Relaxed point defects in PdTi5Mg6Br36 (P321)

Each is one defect in a periodic cell, named by the atoms that it adds and removes. Nearby atoms may have rearranged, and its site needn't be the most stable one. Unless it was free, the lattice is the bulk crystal's, which may come from another functional.

Li in place of one Mg atom (Br36LiMg5PdTi5, charge +1), loosely relaxed in r2SCAN+rVV10:
48
Lattice="-5.6417 -9.7718 0 -11.2835 0 0 0 0 -12.1699" pbc="T T T"
Ti -5.598 -3.244 -12.159
Br -15.138 -8.766 -10.729
Br -7.37 -8.729 -10.729
Br -11.371 -8.557 -10.689
Br -9.418 -5.596 -10.684
Br -12.938 -5.393 -10.67
Br -5.657 -5.286 -10.705
Br -3.821 -2.253 -10.71
Br -7.371 -2.214 -10.708
Br -11.285 -1.999 -10.708
Br -13.383 -7.583 -7.78
Br -5.646 -7.369 -7.763
Br -3.725 -4.319 -7.757
Br -5.569 -0.96 -7.588
Br -2.064 -1.036 -7.555
Br -9.394 -7.669 -7.525
Br -11.054 -3.886 -7.524
Br -7.696 -4.155 -7.345
Br -9.742 -0.762 -6.966
Ti -3.737 -6.351 -6.515
Ti -9.507 -9.769 -6.091
Li -12.856 -9.743 -6.072
Mg -7.513 -6.57 -6.091
Mg -1.887 -3.191 -6.075
Ti -9.365 -3.417 -5.648
Br -15.282 -9.035 -5.153
Br -13.312 -5.622 -4.841
Br -7.651 -8.735 -4.655
Br -5.414 -5.813 -4.673
Br -11.178 -8.814 -4.554
Br -3.76 -2.094 -4.642
Br -9.376 -5.46 -4.428
Br -11.29 -2.46 -4.376
Br -7.723 -2.19 -4.408
Br -5.632 -7.752 -1.476
Br -13.012 -7.564 -1.456
Br -9.461 -7.501 -1.469
Br -11.273 -4.483 -1.454
Br -7.302 -4.382 -1.49
Br -3.784 -4.178 -1.488
Br -5.726 -1.218 -1.484
Br -9.502 -0.978 -1.462
Br -1.738 -1.039 -1.434
Pd -16.91 -9.76 -0.006
Ti -11.234 -6.523 -0.006
Mg -7.469 -6.54 -0.005
Mg -13.115 -3.235 0
Mg -7.54 -0.001 -0.001

Li in place of one Mg atom (Br36LiMg5PdTi5, atomic moments summing to 0.8 μB), loosely relaxed in r2SCAN+rVV10:
48
Lattice="-5.6417 -9.7718 0 -11.2835 0 0 0 0 -12.1699" pbc="T T T"
Mg -13.114 -3.222 -12.156
Ti -5.607 -3.249 -12.144
Br -15.131 -8.784 -10.718
Br -7.378 -8.736 -10.73
Br -11.339 -8.56 -10.709
Br -9.427 -5.594 -10.699
Br -12.943 -5.396 -10.688
Br -5.667 -5.282 -10.697
Br -3.83 -2.266 -10.694
Br -7.365 -2.197 -10.693
Br -11.267 -2.01 -10.716
Br -13.4 -7.589 -7.777
Br -5.664 -7.373 -7.728
Br -9.373 -7.698 -7.561
Br -3.742 -4.399 -7.644
Br -5.538 -0.969 -7.576
Br -11.151 -4.08 -7.523
Br -2.032 -1.055 -7.522
Br -7.694 -4.175 -7.378
Br -9.549 -1.044 -7.188
Ti -3.758 -6.509 -6.379
Li -12.974 -9.752 -6.087
Ti -9.484 -9.769 -6.088
Mg -7.542 -6.526 -6.066
Mg -1.907 -3.246 -6.093
Ti -9.403 -3.254 -5.79
Br -15.145 -8.72 -4.97
Br -13.311 -5.615 -4.799
Br -5.492 -5.671 -4.652
Br -11.169 -8.799 -4.59
Br -7.659 -8.719 -4.644
Br -3.728 -2.068 -4.61
Br -9.385 -5.37 -4.535
Br -11.308 -2.409 -4.423
Br -7.748 -2.183 -4.414
Br -5.629 -7.746 -1.474
Br -13.002 -7.568 -1.48
Br -9.467 -7.5 -1.477
Br -11.301 -4.484 -1.463
Br -7.302 -4.376 -1.486
Br -3.788 -4.187 -1.466
Br -5.703 -1.216 -1.461
Br -9.493 -0.982 -1.454
Br -1.735 -1.031 -1.433
Pd -16.907 -9.755 -0.004
Mg -13.169 -9.767 -0.002
Ti -11.243 -6.521 -0.024
Mg -7.468 -6.546 -0.013

Li in place of one Mg atom (Br108LiMg17Pd3Ti15, charge -1), loosely relaxed in r2SCAN+rVV10:
144
Lattice="11.2835 0 -12.1699 -5.6417 9.7718 -12.1699 5.6417 9.7718 12.1699" pbc="T T T"
Pd 5.641 9.771 -24.336
Br 7.572 8.552 -19.724
Br 3.616 8.698 -19.727
Br 5.716 12.051 -19.733
Ti 7.57 6.622 -18.25
Ti 1.902 9.774 -18.257
Ti 7.574 12.922 -18.263
Br 5.714 7.492 -16.778
Br 3.62 10.842 -16.783
Br 7.574 10.994 -16.788
Br 5.592 5.296 -13.655
Br 9.543 11.968 -13.662
Br 1.791 12.058 -13.661
Br 9.573 5.408 -13.635
Br -0.103 8.547 -13.632
Br 3.894 8.735 -13.611
Br 7.408 8.778 -13.615
Br 5.615 11.804 -13.628
Br 7.455 15.358 -13.637
Mg 9.423 3.232 -12.168
Mg 3.774 6.541 -12.166
Mg -1.913 9.775 -12.167
Pd 5.638 9.783 -12.168
Mg 9.373 9.771 -12.176
Mg 3.779 12.996 -12.172
Mg 9.42 16.312 -12.165
Ti 0 6.515 -12.123
Ti 11.284 6.511 -12.13
Ti 5.645 16.285 -12.134
Br 9.532 1.034 -10.723
Br 7.453 4.185 -10.704
Br 3.932 4.36 -10.701
Br 11.231 4.474 -10.677
Br 1.788 7.49 -10.676
Br -1.742 7.579 -10.678
Br 9.543 7.578 -10.684
Br 5.617 7.742 -10.728
Br -3.873 10.765 -10.717
Br 3.894 10.811 -10.715
Br 7.416 10.766 -10.724
Br -0.1 10.996 -10.701
Br 11.182 10.993 -10.706
Br 1.813 13.965 -10.711
Br 9.574 14.132 -10.706
Br 5.591 14.249 -10.682
Br 7.434 17.268 -10.683
Br 11.256 17.515 -10.715
Br 7.606 2.039 -7.57
Br 3.589 2.174 -7.581
Br 9.256 5.455 -7.551
Br 5.718 5.565 -7.573
Br 1.945 11.807 -7.593
Br 13.243 11.791 -7.593
Br -2.051 11.97 -7.604
Br 9.244 11.951 -7.575
Br 5.729 12.07 -7.562
Br 0.089 15.333 -7.587
Br 11.374 15.327 -7.563
Br 1.919 5.301 -7.548
Br 13.19 5.303 -7.519
Br -2.005 5.464 -7.545
Br 7.584 8.563 -7.546
Br 3.626 8.705 -7.523
Br 0.109 8.775 -7.545
Br 11.374 8.782 -7.535
Br 7.574 15.08 -7.541
Br 3.625 15.213 -7.528
Br 5.729 18.566 -7.544
Ti 1.866 3.262 -6.083
Mg 9.446 3.271 -6.078
Ti 7.513 6.518 -6.085
Mg 3.74 6.553 -6.088
Li -1.871 9.767 -6.086
Ti 1.78 9.774 -6.083
Mg 9.411 9.771 -6.084
Ti 13.181 9.774 -6.084
Mg 3.742 12.988 -6.081
Ti 7.513 13.03 -6.085
Ti 1.867 16.286 -6.085
Mg 9.445 16.269 -6.094
Br 13.188 14.241 -4.655
Br 5.728 0.977 -4.626
Br 0.086 4.21 -4.581
Br 11.376 4.216 -4.612
Br 3.628 4.329 -4.639
Br 7.575 4.466 -4.635
Br 5.726 7.472 -4.608
Br -2.05 7.572 -4.571
Br 9.248 7.592 -4.592
Br 1.946 7.74 -4.577
Br 13.245 7.755 -4.579
Br 0.108 10.766 -4.618
Br 3.63 10.837 -4.644
Br 11.372 10.757 -4.628
Br 7.585 10.985 -4.624
Br 5.716 13.977 -4.594
Br -2 14.077 -4.625
Br 9.26 14.087 -4.616
Br 1.92 14.247 -4.625
Br 3.593 17.369 -4.587
Br 7.607 17.509 -4.606
Br 3.896 2.196 -1.487
Br 5.587 5.296 -1.49
Br 9.574 5.411 -1.463
Br 1.812 5.577 -1.466
Br -0.099 8.543 -1.468
Br 11.182 8.551 -1.464
Br 3.898 8.737 -1.451
Br 9.541 11.964 -1.485
Br 1.792 12.058 -1.495
Br 13.076 12.054 -1.486
Br -0.048 15.073 -1.486
Br 3.932 15.18 -1.465
Br 7.453 15.358 -1.464
Br -0.022 2.029 -1.447
Br 15.18 8.734 -1.445
Br 7.415 8.777 -1.444
Br 5.62 11.805 -1.447
Br 1.77 18.547 -1.442
Ti 5.638 3.258 -0.036
Mg 3.774 6.541 -0.004
Pd 5.641 9.776 -0.003
Mg 9.373 9.773 0.005
Ti 0.002 13.028 -0.042
Mg 3.773 13.001 -0.002
Ti 11.285 13.03 -0.042
Br 5.618 7.741 1.44
Br 3.893 10.804 1.447
Br 7.411 10.765 1.45
Br 3.933 4.363 1.468
Br 1.793 7.49 1.485
Br 9.546 7.579 1.488
Br 11.184 10.995 1.469
Br 1.813 13.956 1.466
Br 5.59 14.244 1.49
Br 7.591 8.557 4.617
Br 3.62 8.684 4.627
Br 5.706 12.068 4.633
Mg 3.725 6.47 6.078
Mg 9.41 9.771 6.085
Mg 3.725 13.07 6.092
Br 5.704 7.474 7.539
Br 3.623 10.858 7.547
Br 7.591 10.989 7.551
